Relaxed structures: I4/mmm In(101) on P63/mcm Nb5N6(0001)

7 cells of In(101) on 3 of Nb5N6(0001), with [3-1-3] along [1-100]; the film is strained by +2.9% and +2.3% in the plane and −4.4% along its normal. The learned potential PET-MAD placed the film on the substrate, for up to three pairs of terminations. DFT then relaxed up to 6 Å on each side of the interface, with the rest of the substrate held and the rest of the film rigid, and the same atoms of each slab alone.

The interface (In35N54Nb45), relaxed in r2SCAN+rVV10:
134
Lattice="0 9.0062 0 -7.7996 -4.5031 0 0 0 40.96" pbc="T T F"
Nb -7.798 1.495 6.752
Nb -2.598 1.495 6.752
Nb -5.198 5.999 6.752
N -6.043 -1.56 7.642
N -3.425 0.042 7.649
N -6.124 1.511 7.647
N -0.924 1.511 7.647
N -3.443 2.943 7.642
N -6.025 4.545 7.649
N -0.826 4.545 7.649
N -3.524 6.014 7.647
N -0.843 7.446 7.642
Nb -6.983 -3.019 8.997
Nb -4.318 -1.452 8.998
Nb -6.891 -0.041 8.998
Nb -1.691 -0.041 8.998
Nb -4.383 1.484 8.997
Nb -6.918 3.052 8.998
Nb -1.718 3.052 8.998
Nb -4.291 4.462 8.998
Nb -1.783 5.987 8.997
N -6.072 -1.538 10.312
N -3.432 0.008 10.313
N -6.091 1.524 10.311
N -0.891 1.524 10.311
N -3.472 2.965 10.312
N -6.032 4.511 10.313
N -0.832 4.511 10.313
N -3.491 6.027 10.311
N -0.872 7.468 10.312
Nb -7.796 1.497 11.59
Nb -2.596 1.497 11.59
Nb -5.199 2.998 11.584
Nb 0 2.998 11.584
Nb -5.196 6 11.59
Nb -2.6 7.502 11.584
N -6.915 -2.971 12.86
N -4.315 -1.532 12.86
N -6.969 0 12.86
N -1.77 0 12.86
N -4.315 1.532 12.86
N -6.915 2.971 12.86
N -1.715 2.971 12.86
N -4.369 4.503 12.86
N -1.715 6.035 12.86
Nb -6.043 -1.461 14.191
Nb -3.513 0 14.191
Nb -6.043 1.461 14.191
Nb -0.843 1.461 14.191
Nb -3.443 3.042 14.191
Nb -6.113 4.503 14.191
Nb -0.913 4.503 14.191
Nb -3.443 5.964 14.191
Nb -0.843 7.545 14.191
N -6.915 -2.971 15.521
N -4.315 -1.532 15.521
N -6.969 0 15.521
N -1.77 0 15.521
N -4.315 1.532 15.521
N -6.915 2.971 15.521
N -1.715 2.971 15.521
N -4.369 4.503 15.521
N -1.715 6.035 15.521
Nb -5.199 -3.001 16.828
Nb -7.797 -1.505 16.768
Nb -7.795 1.503 16.828
Nb -2.595 1.506 16.829
Nb -5.195 3 16.767
Nb -2.595 7.505 16.763
N -6.074 -1.533 18.032
N -3.442 0.006 18.023
N -6.088 1.522 18.029
N -0.888 1.523 18.034
N -3.472 2.969 18.033
N -6.04 4.509 18.026
N -0.839 4.505 18.024
N -3.488 6.024 18.021
N -0.871 7.478 18.026
Nb -6.991 -3.026 19.366
Nb -4.329 -1.451 19.357
Nb -6.897 -0.044 19.366
Nb -1.697 -0.043 19.36
Nb -4.397 1.475 19.359
Nb -6.928 3.057 19.359
Nb -1.729 3.052 19.369
Nb -4.294 4.456 19.36
Nb -1.791 5.979 19.352
N -6.044 -1.572 20.675
N -3.429 0.034 20.674
N -6.143 1.51 20.675
N -0.947 1.504 20.681
N -3.451 2.931 20.683
N -6.027 4.544 20.674
N -0.83 4.543 20.666
N -3.526 6.015 20.656
N -0.859 7.436 20.67
Nb -2.611 1.484 21.689
Nb -5.186 5.999 21.687
Nb -0.012 6.002 21.684
In -6.921 3.889 23.5
In -2.722 7.428 23.492
In -5.192 1.098 23.617
In -3.708 3.999 23.612
In -6.117 -1.924 24.203
In -0.703 4.667 24.182
In -1.346 1.496 24.317
In -5.252 2.957 26.322
In -0.758 6.953 26.34
In -3.049 0.307 26.437
In -3.995 6.158 26.382
In -6.271 -0.061 26.536
In -2.116 3.629 26.539
In -7.183 -3.581 26.57
In -7.577 -1.435 29.035
In -4.235 -0.792 29.035
In -0.892 -0.149 29.035
In -6.463 1.781 29.035
In -3.121 2.425 29.035
In -5.349 4.998 29.035
In -2.006 5.641 29.035
In -5.707 -2.101 31.559
In -4.593 1.116 31.559
In -1.25 1.759 31.559
In -6.822 3.689 31.559
In -3.479 4.332 31.559
In -0.136 4.976 31.559
In -2.365 7.549 31.559
In -7.192 -3.401 34.194
In -6.078 -0.185 34.194
In -2.735 0.459 34.194
In -4.964 3.032 34.194
In -1.621 3.675 34.194
In -3.849 6.248 34.194
In -0.507 6.892 34.194

The strained slab of I4/mmm In(101) alone (In35), relaxed in r2SCAN+rVV10:
35
Lattice="0 9.0062 0 -7.7996 -4.5031 0 0 0 24" pbc="T T F"
In -6.207 -2.309 6.836
In -5.093 0.907 6.837
In -1.751 1.551 6.837
In -7.32 3.481 6.836
In -3.977 4.124 6.836
In -0.634 4.767 6.836
In -2.864 7.34 6.837
In -7.539 -3.537 9.434
In -6.425 -0.321 9.434
In -3.082 0.323 9.434
In -5.309 2.897 9.434
In -1.967 3.54 9.434
In -4.196 6.112 9.433
In -0.853 6.756 9.433
In -4.497 -0.897 11.997
In -1.154 -0.253 11.997
In -6.725 1.677 11.997
In -3.382 2.32 11.997
In -0.04 2.963 11.997
In -5.611 4.893 11.997
In -2.268 5.536 11.997
In -5.969 -2.206 14.521
In -4.855 1.011 14.521
In -1.512 1.654 14.521
In -7.083 3.584 14.521
In -3.741 4.227 14.521
In -0.398 4.871 14.521
In -2.627 7.444 14.521
In -7.454 -3.506 17.155
In -6.34 -0.29 17.155
In -2.997 0.354 17.155
In -5.225 2.927 17.155
In -1.883 3.57 17.155
In -4.111 6.143 17.155
In -0.768 6.787 17.155
